Relaxed structures from a DFT study of Pt on Si's site at the 30° Shockley partial in Si (Fd-3m)

They can include metastable forms and reference structures, such as a clean host or a free molecule. Learned potentials proposed many of the starting structures, and made any amorphous part.

The defect in the dipole's cell (PtSi575), relaxed in r2SCAN:
576
Lattice="20.5541 -18.8822 0.9265 19.5229 18.8822 -0.7957 0 0 15.3992" pbc="T T T"
Si 11.992 9.034 -0.314
Si 27.578 9.803 -0.26
Si 25.396 6.661 -0.157
Si 25.369 9.01 -0.176
Si 14.231 9.818 -0.198
Si 14.255 12.188 -0.178
Si 16.551 3.533 -0.075
Si 16.501 5.89 -0.144
Si 23.184 5.878 -0.109
Si 18.727 6.668 -0.113
Si 18.708 9.025 -0.132
Si 20.932 9.804 -0.127
Si 20.94 12.161 -0.102
Si 23.16 12.945 -0.129
Si 16.499 12.957 -0.113
Si 23.194 15.302 -0.066
Si 21.045 2.742 -0.019
Si 23.265 3.528 -0.028
Si 16.556 15.316 -0.042
Si 18.8 16.107 -0.018
Si 12.379 -0.413 0.141
Si 18.916 -0.395 0.089
Si 14.55 0.389 0.071
Si 21.122 0.388 0.075
Si 12.422 -2.781 0.264
Si 25.763 -2.738 0.263
Si 28.089 -6.653 0.408
Si 10.289 -6.04 0.429
Si 10.284 -3.731 0.432
Si 30.321 -5.821 0.512
Si 30.323 -3.425 0.456
Si 8.054 -6.743 0.557
Si 5.878 -2.779 0.67
Si 32.585 -2.675 0.828
Si 5.952 -0.397 0.846
Si 3.787 0.407 0.937
Si 39.549 -0.407 1.063
Si 37.358 0.401 1.113
Si 4.065 2.762 1.157
Si 6.333 3.529 1.24
Si 32.792 -0.313 1.281
Si 33.242 3.614 1.326
Si 6.378 5.894 1.317
Si 33.166 5.949 1.443
Si 31.047 2.996 1.489
Si 8.627 6.65 1.519
Si 28.733 6.673 1.603
Si 28.706 9.025 1.637
Si 10.875 9.847 1.582
Si 9.185 -0.629 1.715
Si 10.95 2.693 1.681
Si 13.136 5.881 1.684
Si 15.356 9.035 1.74
Si 13.173 3.517 1.766
Si 19.846 5.88 1.82
Si 26.526 5.886 1.756
Si 15.367 6.671 1.764
Si 22.065 6.66 1.812
Si 22.041 9.013 1.794
Si 17.589 9.811 1.788
Si 24.258 9.793 1.756
Si 24.256 12.142 1.777
Si 17.606 12.171 1.814
Si 19.836 12.953 1.831
Si 17.682 2.744 1.871
Si 24.417 2.746 1.903
Si 19.901 3.525 1.882
Si 26.654 3.543 1.884
Si 19.886 15.31 1.9
Si 22.112 16.105 1.882
Si 15.596 -0.401 2.045
Si 22.276 -0.396 1.99
Si 28.833 -0.324 1.982
Si 11.244 0.366 2.037
Si 17.801 0.391 2.011
Si 24.485 0.391 1.959
Si 17.96 -16.112 2.081
Si 20.189 -15.319 2.07
Si 20.243 -12.961 2.14
Si 20.181 -3.532 2.116
Si 15.725 -2.755 2.128
Si 22.399 -2.75 2.125
Si 22.473 -12.177 2.161
Si 15.845 -12.147 2.179
Si 15.831 -9.802 2.215
Si 22.49 -9.817 2.193
Si 18.046 -9.021 2.184
Si 24.723 -9.035 2.244
Si 18.019 -6.669 2.176
Si 24.713 -6.671 2.226
Si 13.571 -5.91 2.237
Si 20.236 -5.886 2.169
Si 13.527 -3.556 2.19
Si 26.911 -3.508 2.23
Si 11.393 -9.071 2.335
Si 26.945 -5.876 2.306
Si 9.17 -2.889 2.325
Si 29.134 -2.663 2.316
Si 30.862 0.752 2.275
Si 29.201 -9.848 2.404
Si 11.377 -6.733 2.363
Si 31.447 -6.65 2.467
Si 6.946 -5.967 2.498
Si 6.963 -3.627 2.544
Si 33.692 -5.885 2.66
Si 33.733 -3.513 2.732
Si 7.256 0.362 2.695
Si 36.007 -2.765 2.814
Si 2.716 -0.408 2.856
Si 0.525 0.399 2.906
Si 36.276 -0.41 3.029
Si 34.112 0.402 3.124
Si 7.478 2.704 3.148
Si 34.174 2.779 3.285
Pt 29.813 3.518 3.4
Si 32.028 6.679 3.382
Si 9.748 3.433 3.537
Si 9.754 5.826 3.478
Si 29.836 5.833 3.485
Si 11.992 9.035 3.535
Si 11.988 6.652 3.581
Si 27.589 9.79 3.579
Si 14.318 2.736 3.732
Si 16.495 5.885 3.705
Si 23.188 5.878 3.735
Si 18.722 6.665 3.735
Si 25.401 6.663 3.684
Si 18.707 9.023 3.715
Si 25.372 9.013 3.669
Si 14.229 9.823 3.651
Si 20.932 9.805 3.72
Si 14.248 12.195 3.672
Si 20.945 12.163 3.744
Si 23.169 12.947 3.716
Si 16.493 12.96 3.741
Si 21.033 2.739 3.813
Si 16.544 3.527 3.774
Si 23.245 3.524 3.798
Si 16.543 15.32 3.815
Si 23.215 15.305 3.778
Si 18.785 16.108 3.837
Si 18.954 -0.397 3.927
Si 25.5 -0.414 3.936
Si 21.159 0.386 3.911
Si 27.664 0.393 3.891
Si 27.669 2.762 3.918
Si 21.275 -16.115 3.987
Si 16.869 -15.31 4.032
Si 23.518 -15.322 4.015
Si 19.054 -2.752 4.031
Si 12.225 -0.432 4.046
Si 14.438 0.385 3.951
Si 16.918 -12.955 4.095
Si 23.577 -12.963 4.09
Si 19.139 -12.172 4.074
Si 19.146 -9.816 4.107
Si 21.37 -9.035 4.115
Si 14.689 -6.691 4.148
Si 21.349 -6.679 4.103
Si 16.9 -5.898 4.102
Si 23.574 -5.901 4.135
Si 16.846 -3.544 4.052
Si 23.52 -3.547 4.074
Si 12.415 -2.779 4.12
Si 25.739 -2.756 4.12
Si 25.819 -12.187 4.159
Si 12.502 -9.86 4.225
Si 25.845 -9.819 4.183
Si 14.71 -9.044 4.151
Si 28.084 -9.036 4.302
Si 28.092 -6.655 4.257
Si 10.246 -5.924 4.286
Si 10.225 -3.562 4.296
Si 30.34 -3.442 4.295
Si 8.05 -6.742 4.403
Si 30.328 -5.833 4.354
Si 5.919 -2.798 4.51
Si 6.132 -0.435 4.633
Si 32.617 -2.714 4.657
Si 3.925 0.389 4.74
Si 30.893 0.649 4.754
Si 39.487 -0.406 4.95
Si 32.96 -0.374 5.02
Si 37.293 0.4 5.011
Si 4.084 2.754 4.996
Si 6.348 3.518 5.073
Si 33.03 3.631 5.194
Si 6.387 5.888 5.158
Si 33.131 5.957 5.302
Si 30.801 2.885 5.408
Si 8.632 6.648 5.364
Si 28.726 6.629 5.445
Si 10.875 9.847 5.433
Si 10.924 2.679 5.545
Si 13.127 5.871 5.537
Si 28.701 8.991 5.474
Si 13.159 3.502 5.619
Si 26.502 5.884 5.61
Si 15.361 6.665 5.613
Si 15.354 9.029 5.586
Si 22.039 9.013 5.641
Si 17.589 9.807 5.636
Si 24.256 9.791 5.603
Si 24.251 12.139 5.629
Si 28.964 -0.365 5.72
Si 17.685 2.745 5.716
Si 19.902 3.526 5.727
Si 26.471 3.536 5.738
Si 19.846 5.881 5.666
Si 22.063 6.66 5.656
Si 17.609 12.167 5.659
Si 19.84 12.951 5.676
Si 19.893 15.309 5.741
Si 22.122 16.105 5.721
Si 15.629 -0.403 5.849
Si 17.825 0.391 5.831
Si 24.293 2.731 5.76
Si 17.947 -16.113 5.937
Si 20.178 -15.317 5.924
Si 22.234 -0.411 5.872
Si 24.427 0.38 5.858
Si 20.236 -12.961 5.993
Si 15.822 -12.157 6.033
Si 22.467 -12.175 6.014
Si 22.487 -9.815 6.044
Si 18.036 -9.029 6.036
Si 18.011 -6.677 6.03
Si 20.227 -5.895 6.022
Si 13.531 -3.564 6.037
Si 20.169 -3.542 5.97
Si 15.728 -2.758 5.97
Si 22.385 -2.762 5.98
Si 11.09 0.346 5.986
Si 15.82 -9.81 6.069
Si 24.721 -9.035 6.096
Si 24.714 -6.672 6.075
Si 13.573 -5.919 6.077
Si 26.915 -3.513 6.077
Si 29.152 -2.693 6.15
Si 11.386 -9.091 6.156
Si 11.377 -6.75 6.162
Si 26.948 -5.88 6.154
Si 29.202 -9.85 6.253
Si 31.444 -6.651 6.321
Si 6.939 -5.97 6.348
Si 9.144 -2.879 6.301
Si 6.945 -3.631 6.421
Si 33.688 -5.888 6.518
Si 33.726 -3.517 6.598
Si 7.092 0.391 6.647
Si 35.99 -2.758 6.675
Si 2.776 -0.407 6.651
Si 0.583 0.398 6.713
Si 36.142 -0.393 6.922
Si 9.142 -0.626 6.957
Si 33.93 0.429 7.031
Si 7.452 2.722 7.017
Si 34.1 2.793 7.112
Si 9.747 5.831 7.332
Si 32.021 6.711 7.256
Si 9.735 3.442 7.392
Si 29.81 3.543 7.425
Si 29.82 5.899 7.381
Si 11.985 6.652 7.432
Si 11.993 9.033 7.384
Si 27.578 9.789 7.409
Si 25.384 6.667 7.534
Si 25.364 9.013 7.519
Si 14.232 9.815 7.499
Si 14.257 12.184 7.518
Si 14.332 2.737 7.579
Si 27.628 2.756 7.626
Si 16.551 3.534 7.622
Si 16.499 5.891 7.554
Si 23.172 5.88 7.586
Si 18.726 6.668 7.584
Si 18.707 9.024 7.566
Si 20.932 9.804 7.57
Si 20.939 12.161 7.595
Si 23.16 12.945 7.567
Si 16.5 12.955 7.584
Si 23.194 15.301 7.631
Si 27.832 0.412 7.664
Si 20.997 2.737 7.679
Si 23.196 3.528 7.67
Si 16.557 15.315 7.654
Si 18.8 16.107 7.68
Si 21.288 -16.116 7.826
Si 12.379 -0.415 7.839
Si 18.908 -0.401 7.79
Si 25.622 -0.402 7.754
Si 14.55 0.388 7.77
Si 21.111 0.384 7.777
Si 16.824 -15.315 7.862
Si 23.53 -15.325 7.854
Si 16.904 -12.96 7.945
Si 23.583 -12.966 7.933
Si 19.129 -12.176 7.925
Si 16.837 -3.541 7.905
Si 23.527 -3.54 7.922
Si 19.044 -2.754 7.883
Si 25.825 -12.195 8.003
Si 19.143 -9.819 7.957
Si 25.846 -9.825 8.03
Si 14.704 -9.037 8.005
Si 21.368 -9.035 7.965
Si 14.68 -6.688 8.002
Si 21.352 -6.678 7.953
Si 16.89 -5.895 7.954
Si 23.578 -5.897 7.984
Si 12.421 -2.784 7.962
Si 25.752 -2.751 7.965
Si 12.49 -9.826 8.083
Si 28.087 -6.66 8.108
Si 10.289 -6.045 8.124
Si 10.284 -3.735 8.129
Si 28.084 -9.041 8.151
Si 8.054 -6.754 8.239
Si 30.322 -5.834 8.21
Si 30.327 -3.443 8.155
Si 5.878 -2.779 8.366
Si 32.598 -2.714 8.528
Si 5.952 -0.397 8.543
Si 3.788 0.406 8.634
Si 39.547 -0.407 8.758
Si 37.355 0.398 8.806
Si 4.07 2.761 8.851
Si 6.337 3.528 8.938
Si 32.816 -0.374 8.974
Si 6.38 5.893 9.016
Si 33.106 3.61 9.104
Si 33.131 5.947 9.159
Si 8.628 6.648 9.218
Si 28.695 6.72 9.299
Si 28.686 9.054 9.325
Si 10.876 9.843 9.282
Si 9.186 -0.63 9.413
Si 10.952 2.693 9.381
Si 30.905 2.863 9.357
Si 13.137 5.882 9.384
Si 15.356 9.036 9.44
Si 13.176 3.518 9.467
Si 26.529 3.543 9.545
Si 19.842 5.881 9.52
Si 26.502 5.895 9.451
Si 15.368 6.672 9.464
Si 22.06 6.663 9.511
Si 22.039 9.016 9.493
Si 17.59 9.81 9.488
Si 24.256 9.796 9.454
Si 24.255 12.144 9.474
Si 17.606 12.17 9.513
Si 19.837 12.951 9.53
Si 17.672 2.745 9.576
Si 24.335 2.742 9.586
Si 19.886 3.527 9.591
Si 19.887 15.309 9.598
Si 22.114 16.103 9.581
Si 15.594 -0.401 9.745
Si 22.267 -0.403 9.692
Si 28.822 -0.382 9.664
Si 11.245 0.365 9.735
Si 17.798 0.391 9.713
Si 24.471 0.388 9.662
Si 17.944 -16.113 9.76
Si 20.178 -15.32 9.756
Si 20.239 -12.963 9.837
Si 20.175 -3.537 9.817
Si 15.723 -2.755 9.828
Si 22.392 -2.755 9.826
Si 15.821 -12.158 9.888
Si 22.47 -12.18 9.859
Si 15.821 -9.81 9.918
Si 22.486 -9.821 9.892
Si 18.037 -9.027 9.885
Si 24.719 -9.042 9.943
Si 18.014 -6.674 9.876
Si 24.707 -6.68 9.925
Si 13.569 -5.908 9.936
Si 20.231 -5.892 9.869
Si 13.526 -3.555 9.889
Si 26.899 -3.529 9.929
Si 11.386 -9.067 10.037
Si 26.938 -5.891 10.006
Si 9.171 -2.891 10.021
Si 29.123 -2.707 10.012
Si 30.886 0.604 9.962
Si 29.202 -9.851 10.104
Si 11.374 -6.73 10.063
Si 31.45 -6.656 10.168
Si 6.947 -5.971 10.186
Si 6.963 -3.629 10.237
Si 33.699 -5.901 10.362
Si 33.745 -3.537 10.435
Si 7.256 0.36 10.394
Si 36.013 -2.772 10.514
Si 2.716 -0.41 10.553
Si 0.526 0.397 10.602
Si 36.289 -0.417 10.728
Si 34.125 0.385 10.818
Si 7.478 2.703 10.848
Si 34.206 2.766 10.97
Si 32.03 6.719 11.105
Si 9.748 3.432 11.236
Si 29.789 3.722 11.224
Si 9.754 5.825 11.178
Si 29.79 6.028 11.227
Si 11.992 9.035 11.237
Si 11.988 6.652 11.282
Si 27.58 9.814 11.277
Si 14.318 2.738 11.436
Si 16.495 5.887 11.407
Si 23.183 5.882 11.435
Si 18.723 6.666 11.438
Si 25.393 6.673 11.385
Si 18.708 9.024 11.417
Si 25.369 9.022 11.37
Si 14.23 9.82 11.355
Si 20.933 9.805 11.422
Si 14.25 12.191 11.379
Si 20.946 12.163 11.444
Si 23.17 12.946 11.417
Si 16.495 12.956 11.441
Si 21.025 2.742 11.522
Si 27.656 2.771 11.456
Si 16.544 3.528 11.482
Si 23.232 3.529 11.508
Si 16.547 15.315 11.516
Si 23.216 15.304 11.478
Si 18.789 16.105 11.537
Si 18.955 -0.395 11.628
Si 25.525 -0.398 11.632
Si 21.159 0.389 11.614
Si 27.697 0.403 11.564
Si 21.281 -16.117 11.669
Si 16.889 -15.312 11.719
Si 23.522 -15.323 11.705
Si 19.056 -2.749 11.731
Si 12.225 -0.429 11.746
Si 14.437 0.387 11.652
Si 16.922 -12.957 11.791
Si 23.579 -12.964 11.787
Si 19.141 -12.171 11.771
Si 19.147 -9.815 11.805
Si 21.371 -9.033 11.814
Si 14.693 -6.68 11.849
Si 21.351 -6.676 11.803
Si 16.903 -5.891 11.802
Si 23.576 -5.897 11.835
Si 16.848 -3.539 11.753
Si 23.524 -3.541 11.773
Si 12.415 -2.775 11.82
Si 25.744 -2.745 11.817
Si 25.821 -12.188 11.857
Si 12.51 -9.833 11.931
Si 25.845 -9.82 11.882
Si 14.715 -9.028 11.853
Si 28.085 -9.038 12.001
Si 28.092 -6.658 11.957
Si 10.245 -5.917 11.985
Si 10.225 -3.557 11.995
Si 30.344 -3.448 11.997
Si 8.045 -6.726 12.101
Si 30.33 -5.837 12.055
Si 5.921 -2.804 12.209
Si 6.132 -0.438 12.332
Si 32.629 -2.728 12.355
Si 3.924 0.387 12.439
Si 30.937 0.608 12.413
Si 39.494 -0.409 12.649
Si 32.991 -0.399 12.72
Si 37.303 0.396 12.71
Si 4.081 2.752 12.693
Si 6.345 3.518 12.772
Si 33.149 3.618 12.911
Si 6.386 5.887 12.857
Si 30.949 2.868 13.022
Si 33.15 5.954 12.999
Si 8.632 6.647 13.064
Si 10.874 9.849 13.134
Si 10.921 2.68 13.247
Si 13.127 5.871 13.238
Si 28.699 6.734 13.185
Si 28.689 9.065 13.194
Si 13.157 3.502 13.322
Si 26.507 5.899 13.306
Si 15.361 6.665 13.315
Si 15.355 9.029 13.29
Si 22.041 9.013 13.344
Si 17.59 9.807 13.338
Si 24.257 9.791 13.308
Si 24.251 12.14 13.332
Si 28.993 -0.35 13.413
Si 17.692 2.747 13.424
Si 24.357 2.748 13.439
Si 19.913 3.528 13.44
Si 26.556 3.548 13.388
Si 19.849 5.882 13.37
Si 22.068 6.66 13.362
Si 17.61 12.166 13.361
Si 19.842 12.951 13.377
Si 19.895 15.308 13.442
Si 22.124 16.104 13.422
Si 15.631 -0.399 13.55
Si 17.828 0.394 13.533
Si 17.99 -16.118 13.613
Si 20.207 -15.318 13.61
Si 22.25 -0.4 13.57
Si 24.447 0.394 13.554
Si 20.245 -12.96 13.688
Si 15.835 -12.151 13.73
Si 22.472 -12.172 13.711
Si 22.491 -9.812 13.743
Si 18.043 -9.023 13.735
Si 18.016 -6.67 13.729
Si 20.233 -5.889 13.722
Si 13.534 -3.555 13.738
Si 20.177 -3.534 13.669
Si 15.731 -2.753 13.67
Si 22.393 -2.752 13.679
Si 11.088 0.347 13.687
Si 15.828 -9.804 13.767
Si 24.724 -9.031 13.795
Si 24.717 -6.668 13.774
Si 13.577 -5.907 13.778
Si 26.919 -3.507 13.774
Si 29.154 -2.683 13.844
Si 11.391 -9.067 13.862
Si 11.381 -6.731 13.864
Si 26.95 -5.875 13.852
Si 29.202 -9.85 13.953
Si 31.443 -6.647 14.025
Si 9.143 -2.878 14.002
Si 6.939 -5.97 14.056
Si 6.944 -3.631 14.124
Si 33.687 -5.884 14.225
Si 33.725 -3.511 14.307
Si 7.09 0.39 14.347
Si 35.994 -2.762 14.374
Si 2.777 -0.407 14.352
Si 0.584 0.397 14.415
Si 36.157 -0.399 14.626
Si 9.141 -0.625 14.659
Si 33.953 0.427 14.731
Si 7.446 2.721 14.717
Si 34.24 2.78 14.778
Si 32.042 6.718 14.947
Si 29.873 3.564 14.996
Si 9.746 5.831 15.032
Si 29.84 5.915 15.049
Si 9.73 3.442 15.093
Si 11.984 6.653 15.132
Si 14.331 2.737 15.279
Si 27.698 2.776 15.303
Si 25.646 -0.388 15.449
Si 27.859 0.432 15.357
Si 21.29 -16.116 15.528
Si 16.919 -15.313 15.549
Si 23.53 -15.325 15.555
Si 16.927 -12.956 15.637
Si 23.584 -12.965 15.632
Si 19.145 -12.169 15.621
Si 16.842 -3.535 15.604
Si 23.537 -3.53 15.621
Si 19.05 -2.748 15.582
Si 25.826 -12.193 15.703
Si 19.153 -9.812 15.655
Si 25.847 -9.822 15.73
Si 14.713 -9.03 15.702
Si 21.376 -9.028 15.665
Si 14.685 -6.681 15.701
Si 21.359 -6.671 15.652
Si 16.895 -5.889 15.653
Si 23.585 -5.888 15.683
Si 12.501 -9.82 15.779
Si 28.085 -9.036 15.85
